Relaxed crystal structures

AgMn2InTe4 (I-42m), relaxed in r2SCAN+rVV10:
{"group": "I-42m", "cell": {"a": 6.384, "c": 12.572}, "sites": [["Ag", "2a", 0, 0, 0], ["Mn", "4d", 0, 0.5, 0.25], ["In", "2b", 0, 0, 0.5], ["Te", "8i", 0.2485, 0.2485, 0.1302]]}

MnInO4F2 (Cmme), relaxed in r2SCAN+rVV10:
{"group": "Cmme", "cell": {"a": 8.264, "b": 7.887, "c": 10.15}, "sites": [["In", "4c", 0, 0, 0], ["F", "4a", 0.25, 0, 0], ["F", "4g", 0, 0.25, 0.9365], ["Mn", "4g", 0, 0.25, 0.2914], ["O", "8m", 0, 0.0814, 0.1982], ["O", "8n", 0.1542, 0.25, 0.3798]]}

InVO2F4 (P-1), relaxed in r2SCAN+rVV10:
{"group": "P-1", "cell": {"a": 5.451, "b": 5.425, "c": 10.812, "alpha": 55.43, "beta": 54.75, "gamma": 55.7}, "sites": [["In", "1a", 0, 0, 0], ["In", "1b", 0, 0, 0.5], ["V", "2i", 0.485, 0.4592, 0.2575], ["O", "2i", 0.1399, 0.4002, 0.3684], ["O", "2i", 0.7272, 0.153, 0.1976], ["F", "2i", 0.407, 0.7411, 0.0642], ["F", "2i", 0.5909, 0.2792, 0.4372], ["F", "2i", 0.8619, 0.608, 0.14], ["F", "2i", 0.2738, 0.8711, 0.2978]]}

InVO2F4 (P21/m), relaxed in r2SCAN+rVV10:
{"group": "P2_1/m", "cell": {"a": 7.781, "b": 7.61, "c": 7.966, "beta": 88.99}, "sites": [["In", "2a", 0, 0, 0], ["In", "2b", 0.5, 0, 0], ["V", "4f", 0.2525, -0.0012, 0.3661], ["O", "4f", 0.09, 0.9489, 0.2467], ["O", "4f", 0.4298, 0.041, 0.2578], ["F", "4f", 0.2514, 0.0723, 0.9372], ["F", "2e", 0.946, 0.25, 0.0821], ["F", "2e", 0.5952, 0.25, 0.9707], ["F", "4f", 0.2376, 0.0065, 0.5845], ["F", "2e", 0.1911, 0.25, 0.3748], ["F", "2e", 0.3117, 0.75, 0.3975]]}

InSbO2F4 (P21/c), relaxed in r2SCAN+rVV10:
{"group": "P2_1/c", "cell": {"a": 7.725, "b": 4.921, "c": 5.389, "beta": 81.6}, "sites": [["In", "2a", 0, 0, 0], ["Sb", "2b", 0.5, 0, 0], ["F", "4e", 0.0805, 0.3539, 0.1485], ["F", "4e", 0.252, 0.8521, 0.0306], ["O", "4e", 0.4288, 0.3074, 0.813]]}

InVO2F4 (P2/c), relaxed in r2SCAN+rVV10:
{"group": "P2/c", "cell": {"a": 14.868, "b": 4.988, "c": 5.523, "beta": 83.19}, "sites": [["In", "4g", 0.1293, 0.7533, 0.2637], ["V", "4g", 0.379, 0.7392, 0.3503], ["F", "2e", 0, 0.9063, 0.25], ["F", "4g", 0.1692, 0.1035, 0.4192], ["F", "4g", 0.0875, 0.4104, 0.1002], ["F", "4g", 0.2592, 0.6204, 0.3084], ["F", "2f", 0.5, 0.8638, 0.25], ["O", "4g", 0.3532, 0.0303, 0.0539], ["O", "4g", 0.4047, 0.4791, 0.5052]]}

InSbO2F4 (P2/c), relaxed in r2SCAN+rVV10:
{"group": "P2/c", "cell": {"a": 15.511, "b": 4.958, "c": 5.364, "beta": 82.36}, "sites": [["In", "4g", 0.1244, 0.754, 0.2612], ["Sb", "4g", 0.3737, 0.7483, 0.2734], ["F", "2e", 0, 0.9074, 0.25], ["F", "4g", 0.1652, 0.1074, 0.407], ["F", "4g", 0.082, 0.4066, 0.1067], ["F", "4g", 0.2492, 0.6096, 0.3011], ["F", "2f", 0.5, 0.8873, 0.25], ["O", "4g", 0.3412, 0.0602, 0.0874], ["O", "4g", 0.4058, 0.4364, 0.4568]]}

InSbO2F4 (P21/c), relaxed in r2SCAN+rVV10:
{"group": "P2_1/c", "cell": {"a": 15.311, "b": 4.866, "c": 5.333, "beta": 98.29}, "sites": [["In", "4e", 0.1176, 1.0412, 0.8904], ["Sb", "4e", 0.3483, -0.0157, 0.6516], ["F", "4e", 0.0316, 0.241, 0.6011], ["F", "4e", 0.119, 0.6672, 0.7255], ["F", "4e", 0.1984, 0.1714, 0.6229], ["F", "4e", 0.4609, 0.8328, 0.6767], ["O", "4e", 0.2923, 0.704, 0.8438], ["O", "4e", 0.3618, 0.317, 0.4692]]}

InSbO2F4 (C2/m), relaxed in r2SCAN+rVV10:
{"group": "C2/m", "cell": {"a": 5.516, "b": 9.06, "c": 8.978, "beta": 89.57}, "sites": [["In", "4g", 0, 0.3237, 0], ["Sb", "4i", 0.9364, 0, 0.2552], ["F", "4i", 0.3148, 0, 0.1276], ["O", "8j", 0.8207, 0.1541, 0.1203], ["F", "4i", 0.6602, 0, 0.3739], ["F", "8j", 0.113, 0.146, 0.3532]]}

InSbO2F4 (P21/c), relaxed in r2SCAN+rVV10:
{"group": "P2_1/a", "cell": {"a": 7.238, "b": 5.157, "c": 11.1, "beta": 82.13}, "sites": [["In", "4e", 0.7392, 0.7463, 0.3723], ["Sb", "4e", 0.755, 0.7594, 0.8927], ["O", "4e", 0.0075, 0.62, 0.869], ["O", "4e", 0.8254, 0.0844, 0.957], ["F", "4e", -0.0105, 0.5709, 0.3792], ["F", "4e", 0.8371, 0.0624, 0.4611], ["F", "4e", 0.8054, 0.9497, 0.2086], ["F", "4e", 0.8328, 0.9219, 0.7239]]}

InSbO2F4 (P2/c), relaxed in r2SCAN+rVV10:
{"group": "P2/c", "cell": {"a": 7.274, "b": 10.173, "c": 5.604, "beta": 82.94}, "sites": [["In", "4g", 0.7545, 0.3689, 0.2475], ["Sb", "4g", 0.7572, 0.8926, 0.239], ["O", "2e", 0, 0.8104, 0.25], ["O", "2f", 0.5, 0.9402, 0.25], ["O", "4g", 0.8192, 0.0439, 0.4169], ["F", "2e", 0, 0.2773, 0.25], ["F", "2f", 0.5, 0.454, 0.25], ["F", "4g", 0.8332, 0.5329, 0.4273], ["F", "4g", 0.6886, 0.7185, 0.0898], ["F", "4g", 0.67, 0.2125, 0.0444]]}
